Relaxed structures: Pm-3m RuAl(110) on I4/mcm CuAl2(211)

6 cells of RuAl(110) on 2 of CuAl2(211), with [1-10] along [11-3]; the film is strained by −0.9% and −1.5% in the plane and +1.0% along its normal. The learned potential PET-MAD placed the film on the substrate, for up to three pairs of terminations. DFT then relaxed up to 6 Å on each side of the interface, with the rest of the substrate held and the rest of the film rigid, and the same atoms of each slab alone.

The strained slab of Pm-3m RuAl(110) alone (36 Al and 36 Ru atoms), relaxed in r2SCAN+rVV10:
72
Lattice="3.5381 7.5546 0 -9.7322 0 0 0 0 24" pbc="T T F"
Al -7.918 0.059 6.74
Ru -3.05 0.059 6.703
Ru -5.706 1.319 6.703
Al -0.838 1.32 6.74
Ru -8.358 2.578 6.703
Al -3.494 2.577 6.741
Al -6.147 3.839 6.741
Ru -1.283 3.838 6.703
Ru -3.935 5.096 6.703
Al 0.929 5.095 6.74
Ru -6.592 6.356 6.703
Al -1.724 6.357 6.741
Ru -9.244 0.689 8.839
Al -4.378 0.689 8.812
Al -7.033 1.948 8.813
Ru -2.166 1.948 8.839
Ru -4.821 3.207 8.839
Al 0.045 3.207 8.812
Ru -7.475 4.467 8.839
Al -2.609 4.467 8.813
Al -5.263 5.726 8.812
Ru -0.397 5.726 8.839
Ru -3.052 6.985 8.839
Al 1.814 6.985 8.813
Al -7.917 0.061 10.946
Ru -3.051 0.061 10.929
Ru -5.705 1.32 10.929
Al -0.839 1.32 10.946
Ru -8.36 2.579 10.929
Al -3.493 2.579 10.946
Al -6.148 3.838 10.946
Ru -1.281 3.838 10.929
Ru -3.936 5.097 10.929
Al 0.93 5.097 10.946
Ru -6.59 6.356 10.929
Al -1.724 6.356 10.946
Ru -9.243 0.691 13.066
Al -4.378 0.691 13.051
Al -7.032 1.95 13.051
Ru -2.165 1.95 13.066
Ru -4.82 3.21 13.066
Al 0.045 3.209 13.051
Ru -7.474 4.469 13.066
Al -2.609 4.468 13.051
Al -5.263 5.728 13.051
Ru -0.396 5.728 13.066
Ru -3.051 6.987 13.066
Al 1.815 6.987 13.051
Al -7.917 0.059 15.185
Ru -3.051 0.058 15.155
Ru -5.706 1.318 15.155
Al -0.84 1.319 15.185
Ru -8.36 2.577 15.155
Al -3.494 2.578 15.185
Al -6.148 3.837 15.185
Ru -1.282 3.836 15.155
Ru -3.937 5.095 15.155
Al 0.929 5.096 15.185
Ru -6.591 6.354 15.155
Al -1.725 6.355 15.185
Al -4.378 0.688 17.249
Al -7.033 1.947 17.249
Al 0.045 3.206 17.249
Al -2.61 4.465 17.249
Al -5.264 5.724 17.249
Al 1.814 6.983 17.249
Ru -9.244 0.687 17.281
Ru -2.167 1.946 17.281
Ru -4.821 3.205 17.281
Ru -7.475 4.464 17.281
Ru -0.398 5.723 17.281
Ru -3.052 6.982 17.281
